Relaxed point defects in GeAs (C2/m)

Each is one defect in a periodic cell, named by the atoms that it adds and removes. Nearby atoms may have rearranged, and its site needn't be the most stable one. Unless it was free, the lattice is the bulk crystal's, which may come from another functional.

In in place of one Ge atom (As24Ge23In, charge +1), relaxed in r2SCAN+rVV10:
48
Lattice="-7.9807 5.6738 -0.1553 -2.3222 3.7825 9.3321 7.9807 9.4563 0.1553" pbc="T T T"
As -5.475 7.666 0.232
As 2.388 5.7 0.444
As 2.37 9.396 0.445
As 2.509 13.069 0.378
In -7.055 5.64 0.718
Ge 0.923 3.786 0.857
Ge 0.846 7.543 0.897
Ge 0.899 11.308 0.869
Ge -4.8 7.534 2.587
Ge -4.776 11.325 2.608
Ge 3.194 13.192 2.733
Ge 3.205 9.412 2.763
As -3.249 5.635 2.854
As -3.252 9.42 2.917
As -3.215 13.201 2.906
As 4.753 11.291 3.037
As -0.228 3.784 3.073
As -0.258 7.565 3.131
As -0.232 11.343 3.097
As -0.336 15.134 3.212
Ge -6.948 7.561 3.838
Ge 1.064 5.68 3.995
Ge 1.065 9.461 4.001
Ge 1.038 13.263 3.988
Ge -3.395 5.69 5.305
Ge -3.39 9.459 5.353
Ge -3.382 13.231 5.353
Ge 4.581 11.317 5.479
As -2.11 3.781 6.156
As -2.079 7.572 6.218
As -2.08 11.349 6.25
As -2.082 15.135 6.245
As -7.082 7.621 6.297
As 0.914 5.711 6.448
As 0.903 9.486 6.447
As 0.921 13.277 6.45
Ge -5.533 5.722 6.56
Ge -5.528 9.49 6.589
Ge 2.459 7.598 6.745
Ge 2.448 11.375 6.722
Ge -3.175 7.583 8.463
Ge -3.197 11.372 8.479
Ge 4.728 13.26 8.504
Ge -3.186 15.159 8.468
As -4.708 5.693 8.881
As -4.707 9.471 8.906
As -4.701 13.271 8.91
As 3.263 11.382 9.042

In in place of one Ge atom (As24Ge23In, charge -1), relaxed in r2SCAN+rVV10:
48
Lattice="-7.9807 5.6738 -0.1553 -2.3222 3.7825 9.3321 7.9807 9.4563 0.1553" pbc="T T T"
As -5.566 7.545 0.298
As 2.447 5.688 0.445
As 2.41 9.442 0.443
As 2.46 13.206 0.471
Ge -7.074 5.623 0.69
Ge 0.909 3.798 0.81
Ge 0.872 7.547 0.833
Ge 0.89 11.339 0.836
Ge -4.791 7.524 2.624
Ge -4.775 11.328 2.613
Ge 3.21 9.43 2.768
Ge 3.22 13.209 2.801
As -3.208 5.647 2.896
As -3.251 9.424 2.908
As -3.221 13.209 2.91
As -0.229 3.796 3.022
As -0.244 7.572 3.068
As -0.221 11.343 3.055
As 4.76 11.313 3.099
As -0.227 15.117 3.073
Ge -6.945 7.589 3.834
Ge 1.06 5.69 3.959
Ge 1.072 9.466 3.97
Ge 1.062 13.238 4.003
Ge -3.431 5.668 5.337
Ge -3.434 9.415 5.341
Ge -3.374 13.225 5.347
Ge 4.577 11.354 5.529
As -2.062 3.805 6.206
As -2.058 7.566 6.189
As -7.257 7.715 6.244
As -2.108 11.311 6.213
As -2.075 15.137 6.237
As 0.919 5.726 6.399
As 0.928 9.463 6.411
As 0.765 13.145 6.414
Ge -5.581 9.469 6.539
In -5.656 5.718 6.681
Ge 2.474 7.593 6.697
Ge 2.428 11.379 6.723
Ge -3.145 7.587 8.438
Ge -3.196 11.352 8.45
Ge -3.179 15.152 8.464
Ge 4.845 13.262 8.617
As -4.724 9.456 8.845
As -4.716 13.253 8.864
As 3.281 11.377 9.029
As -4.555 5.696 9.066

In in place of one Ge atom (As24Ge23In, atomic moments summing to 0.7 μB), relaxed in r2SCAN+rVV10:
48
Lattice="-7.9807 5.6738 -0.1553 -2.3222 3.7825 9.3321 7.9807 9.4563 0.1553" pbc="T T T"
As -5.637 7.568 0.278
As 2.366 5.644 0.438
As 2.382 9.439 0.438
As 2.351 13.212 0.412
Ge -7.131 5.657 0.72
Ge 0.843 11.322 0.848
Ge 0.819 3.77 0.872
Ge 0.85 7.545 0.85
Ge -4.766 7.51 2.577
Ge -4.799 11.303 2.599
As -3.215 5.618 2.675
Ge 3.213 13.205 2.72
Ge 3.188 9.429 2.761
As -3.24 9.418 2.904
As -3.257 13.2 2.892
As -0.248 3.768 3.114
As -0.263 7.57 3.087
As 4.754 11.306 3.051
As -0.24 11.357 3.092
As -0.24 15.121 3.112
Ge -6.904 7.56 3.841
Ge 1.044 5.686 3.979
Ge 1.054 9.47 3.982
Ge 1.084 13.249 3.989
In -3.221 5.672 5.276
Ge -3.429 13.229 5.331
Ge -3.366 9.458 5.351
Ge 4.636 11.332 5.509
As -2.111 11.38 6.211
As -2.102 15.09 6.225
As -1.953 3.635 6.332
As -7.083 7.583 6.288
As -1.981 7.718 6.343
As 0.888 5.705 6.42
As 0.913 9.517 6.426
As 0.906 13.258 6.433
Ge -5.522 5.692 6.548
Ge -5.539 9.482 6.531
Ge 2.427 7.599 6.714
Ge 2.486 11.387 6.709
Ge -3.228 7.602 8.469
Ge -3.208 11.37 8.451
Ge -3.214 15.135 8.457
Ge 4.79 13.246 8.618
As -4.732 5.684 8.888
As -4.754 9.492 8.854
As -4.743 13.25 8.874
As 3.258 11.362 9.039
